Relaxed surfaces of Sb4AsTe7 (P-3m1)

Miller indices refer to the conventional cell with roughly a = 4.4 Å, c = 23.4 Å. A slab's termination, or an adsorbate's site, needn't be the most stable one. Unless it was free, the lattice is the bulk crystal's, which may come from another functional.

A (0001) slab (1 As, 4 Sb and 7 Te atoms), relaxed in RPBE with the first 8 atoms held:
12
Lattice="4.3672 0 0 -2.1836 3.7821 0 0 0 34.4487" pbc="T T F"
Te 0 2.521 10.734
As 0 0 12.298
Te 2.184 1.261 13.862
Sb 0 2.521 15.806
Te 0 0 17.455
Te 2.184 1.261 20.054
Sb 0 2.521 21.742
Te 0 0 23.682
Te 0 0 7.036
Sb 2.184 1.261 8.688
Sb 2.184 1.261 25.719
Te 0 2.521 27.406

A (0001) slab with H added as an adsorbate (3 As, 1 H, 12 Sb and 21 Te atoms), relaxed in RPBE with the first 30 atoms held:
37
Lattice="0 7.5642 0 -6.5508 3.7821 0 0 0 34.4487" pbc="T T F"
Te -4.367 2.521 5.793
Te 0 2.521 5.793
Te -2.184 6.304 5.793
Sb -2.184 1.261 7.479
Sb -4.367 5.043 7.479
Sb 0 5.043 7.479
Te 0 0 9.517
Te -2.184 3.782 9.517
Te -4.367 7.564 9.517
Sb -4.367 2.521 11.457
Sb 0 2.521 11.457
Sb -2.184 6.304 11.457
Te -2.184 1.261 13.144
Te -4.367 5.043 13.144
Te 0 5.043 13.144
Te 0 0 15.743
Te -2.184 3.782 15.743
Te -4.367 7.564 15.743
Sb -4.367 2.521 17.392
Sb 0 2.521 17.392
Sb -2.184 6.304 17.392
Te -2.184 1.261 19.337
Te -4.367 5.043 19.337
Te 0 5.043 19.337
As 0 0 20.901
As -2.184 3.782 20.901
As -4.367 7.564 20.901
Te -4.367 2.521 22.465
Te 0 2.521 22.465
Te -2.184 6.304 22.465
Sb -2.184 1.261 24.539
Sb 0 5.043 24.539
Sb -4.367 5.043 25.934
Te -1.754 3.534 26.409
Te -0.43 7.316 26.409
Te -4.367 8.061 26.409
H -4.367 5.043 27.666

A (0001) slab with H added as an adsorbate (3 As, 1 H, 12 Sb and 21 Te atoms), relaxed in RPBE with the first 30 atoms held:
37
Lattice="0 7.5642 0 -6.5508 3.7821 0 0 0 34.4487" pbc="T T F"
Te 0 0 5.786
Te -2.184 3.782 5.786
Te -4.367 7.564 5.786
Sb -2.184 1.261 7.438
Sb -4.367 5.043 7.438
Sb 0 5.043 7.438
Te -4.367 2.521 9.484
Te 0 2.521 9.484
Te -2.184 6.304 9.484
As 0 0 11.048
As -2.184 3.782 11.048
As -4.367 7.564 11.048
Te -2.184 1.261 12.612
Te -4.367 5.043 12.612
Te 0 5.043 12.612
Sb -4.367 2.521 14.556
Sb 0 2.521 14.556
Sb -2.184 6.304 14.556
Te 0 0 16.205
Te -2.184 3.782 16.205
Te -4.367 7.564 16.205
Te -2.184 1.261 18.804
Te -4.367 5.043 18.804
Te 0 5.043 18.804
Sb -4.367 2.521 20.492
Sb 0 2.521 20.492
Sb -2.184 6.304 20.492
Te 0 0 22.432
Te -2.184 3.782 22.432
Te -4.367 7.564 22.432
Sb -2.184 1.261 24.442
Sb 0 5.043 24.442
Sb -4.367 5.043 25.829
Te -0.427 2.768 26.34
Te -1.757 6.55 26.34
Te -4.367 9.593 26.34
H -4.367 5.043 27.563

A (0001) slab (3 As, 12 Sb and 21 Te atoms), relaxed in RPBE with the first 30 atoms held:
36
Lattice="0 7.5642 0 -6.5508 3.7821 0 0 0 34.4487" pbc="T T F"
Te -4.367 2.521 5.793
Te 0 2.521 5.793
Te -2.184 6.304 5.793
Sb -2.184 1.261 7.479
Sb -4.367 5.043 7.479
Sb 0 5.043 7.479
Te 0 0 9.517
Te -2.184 3.782 9.517
Te -4.367 7.564 9.517
Sb -4.367 2.521 11.457
Sb 0 2.521 11.457
Sb -2.184 6.304 11.457
Te -2.184 1.261 13.144
Te -4.367 5.043 13.144
Te 0 5.043 13.144
Te 0 0 15.743
Te -2.184 3.782 15.743
Te -4.367 7.564 15.743
Sb -4.367 2.521 17.392
Sb 0 2.521 17.392
Sb -2.184 6.304 17.392
Te -2.184 1.261 19.337
Te -4.367 5.043 19.337
Te 0 5.043 19.337
As 0 0 20.901
As -2.184 3.782 20.901
As -4.367 7.564 20.901
Te -4.367 2.521 22.465
Te 0 2.521 22.465
Te -2.184 6.304 22.465
Sb -2.184 1.261 24.525
Sb -4.367 5.043 24.504
Sb 0 5.043 24.525
Te 0 0 26.173
Te -2.184 3.782 26.173
Te -4.367 7.564 26.173

A (0001) slab with OH added as an adsorbate (3 As, 1 H, 1 O, 12 Sb and 21 Te atoms), relaxed in RPBE with the first 30 atoms held:
38
Lattice="0 7.5642 0 -6.5508 3.7821 0 0 0 34.4487" pbc="T T F"
Te -4.367 2.521 5.793
Te 0 2.521 5.793
Te -2.184 6.304 5.793
Sb -2.184 1.261 7.479
Sb -4.367 5.043 7.479
Sb 0 5.043 7.479
Te 0 0 9.517
Te -2.184 3.782 9.517
Te -4.367 7.564 9.517
Sb -4.367 2.521 11.457
Sb 0 2.521 11.457
Sb -2.184 6.304 11.457
Te -2.184 1.261 13.144
Te -4.367 5.043 13.144
Te 0 5.043 13.144
Te 0 0 15.743
Te -2.184 3.782 15.743
Te -4.367 7.564 15.743
Sb -4.367 2.521 17.392
Sb 0 2.521 17.392
Sb -2.184 6.304 17.392
Te -2.184 1.261 19.337
Te -4.367 5.043 19.337
Te 0 5.043 19.337
As 0 0 20.901
As -2.184 3.782 20.901
As -4.367 7.564 20.901
Te -4.367 2.521 22.465
Te 0 2.521 22.465
Te -2.184 6.304 22.465
Sb -0.027 5.042 24.533
Sb -2.198 8.802 24.533
Sb -4.424 5.01 25.95
Te -1.781 3.549 26.386
Te -0.476 7.289 26.419
Te -4.368 8.03 26.386
O -4.566 4.928 27.974
H -3.797 5.372 28.377

A (0001) slab with OH added as an adsorbate (3 As, 1 H, 1 O, 12 Sb and 21 Te atoms), relaxed in RPBE with the first 30 atoms held:
38
Lattice="0 7.5642 0 -6.5508 3.7821 0 0 0 34.4487" pbc="T T F"
Te 0 0 5.786
Te -2.184 3.782 5.786
Te -4.367 7.564 5.786
Sb -2.184 1.261 7.438
Sb -4.367 5.043 7.438
Sb 0 5.043 7.438
Te -4.367 2.521 9.484
Te 0 2.521 9.484
Te -2.184 6.304 9.484
As 0 0 11.048
As -2.184 3.782 11.048
As -4.367 7.564 11.048
Te -2.184 1.261 12.612
Te -4.367 5.043 12.612
Te 0 5.043 12.612
Sb -4.367 2.521 14.556
Sb 0 2.521 14.556
Sb -2.184 6.304 14.556
Te 0 0 16.205
Te -2.184 3.782 16.205
Te -4.367 7.564 16.205
Te -2.184 1.261 18.804
Te -4.367 5.043 18.804
Te 0 5.043 18.804
Sb -4.367 2.521 20.492
Sb 0 2.521 20.492
Sb -2.184 6.304 20.492
Te 0 0 22.432
Te -2.184 3.782 22.432
Te -4.367 7.564 22.432
Sb -6.541 8.807 24.441
Sb -2.189 8.808 24.441
Sb -4.365 4.978 25.893
Te -0.41 2.756 26.32
Te -1.769 6.54 26.321
Te -4.366 9.544 26.352
O -4.368 4.829 27.915
H -4.352 5.712 28.325

A (0001) slab with N added as an adsorbate (3 As, 1 N, 12 Sb and 21 Te atoms), relaxed in RPBE with the first 30 atoms held:
37
Lattice="0 7.5642 0 -6.5508 3.7821 0 0 0 34.4487" pbc="T T F"
Te -4.367 2.521 5.793
Te 0 2.521 5.793
Te -2.184 6.304 5.793
Sb -2.184 1.261 7.479
Sb -4.367 5.043 7.479
Sb 0 5.043 7.479
Te 0 0 9.517
Te -2.184 3.782 9.517
Te -4.367 7.564 9.517
Sb -4.367 2.521 11.457
Sb 0 2.521 11.457
Sb -2.184 6.304 11.457
Te -2.184 1.261 13.144
Te -4.367 5.043 13.144
Te 0 5.043 13.144
Te 0 0 15.743
Te -2.184 3.782 15.743
Te -4.367 7.564 15.743
Sb -4.367 2.521 17.392
Sb 0 2.521 17.392
Sb -2.184 6.304 17.392
Te -2.184 1.261 19.337
Te -4.367 5.043 19.337
Te 0 5.043 19.337
As 0 0 20.901
As -2.184 3.782 20.901
As -4.367 7.564 20.901
Te -4.367 2.521 22.465
Te 0 2.521 22.465
Te -2.184 6.304 22.465
Sb -2.113 1.252 24.556
Sb -6.508 8.768 24.556
Sb -4.348 5.032 25.125
Te -0.189 7.478 26.296
Te -4.388 7.771 26.296
Te -1.622 3.458 26.576
N -3.323 4.44 26.761

A (0001) slab with N added as an adsorbate (3 As, 1 N, 12 Sb and 21 Te atoms), relaxed in RPBE with the first 30 atoms held:
37
Lattice="0 7.5642 0 -6.5508 3.7821 0 0 0 34.4487" pbc="T T F"
Te 0 0 5.786
Te -2.184 3.782 5.786
Te -4.367 7.564 5.786
Sb -2.184 1.261 7.438
Sb -4.367 5.043 7.438
Sb 0 5.043 7.438
Te -4.367 2.521 9.484
Te 0 2.521 9.484
Te -2.184 6.304 9.484
As 0 0 11.048
As -2.184 3.782 11.048
As -4.367 7.564 11.048
Te -2.184 1.261 12.612
Te -4.367 5.043 12.612
Te 0 5.043 12.612
Sb -4.367 2.521 14.556
Sb 0 2.521 14.556
Sb -2.184 6.304 14.556
Te 0 0 16.205
Te -2.184 3.782 16.205
Te -4.367 7.564 16.205
Te -2.184 1.261 18.804
Te -4.367 5.043 18.804
Te 0 5.043 18.804
Sb -4.367 2.521 20.492
Sb 0 2.521 20.492
Sb -2.184 6.304 20.492
Te 0 0 22.432
Te -2.184 3.782 22.432
Te -4.367 7.564 22.432
Sb -2.121 1.296 24.474
Sb -6.489 8.861 24.474
Sb -4.339 5.059 25.03
Te -0.19 2.61 26.249
Te -4.385 9.877 26.249
Te -1.617 6.631 26.505
N -3.321 5.647 26.666

A (0001) slab with N added as an adsorbate (3 As, 1 N, 12 Sb and 21 Te atoms), relaxed in RPBE with the first 30 atoms held:
37
Lattice="0 7.5642 0 -6.5508 3.7821 0 0 0 34.4487" pbc="T T F"
Te -4.367 2.521 5.793
Te 0 2.521 5.793
Te -2.184 6.304 5.793
Sb -2.184 1.261 7.479
Sb -4.367 5.043 7.479
Sb 0 5.043 7.479
Te 0 0 9.517
Te -2.184 3.782 9.517
Te -4.367 7.564 9.517
Sb -4.367 2.521 11.457
Sb 0 2.521 11.457
Sb -2.184 6.304 11.457
Te -2.184 1.261 13.144
Te -4.367 5.043 13.144
Te 0 5.043 13.144
Te 0 0 15.743
Te -2.184 3.782 15.743
Te -4.367 7.564 15.743
Sb -4.367 2.521 17.392
Sb 0 2.521 17.392
Sb -2.184 6.304 17.392
Te -2.184 1.261 19.337
Te -4.367 5.043 19.337
Te 0 5.043 19.337
As 0 0 20.901
As -2.184 3.782 20.901
As -4.367 7.564 20.901
Te -4.367 2.521 22.465
Te 0 2.521 22.465
Te -2.184 6.304 22.465
N 0 2.521 27.269
Sb -1.715 1.531 28.027
Sb 0 4.502 28.027
Sb -4.836 5.313 28.027
Te -2.188 3.785 29.77
Te -4.363 7.567 29.77
Te 0 7.559 29.77
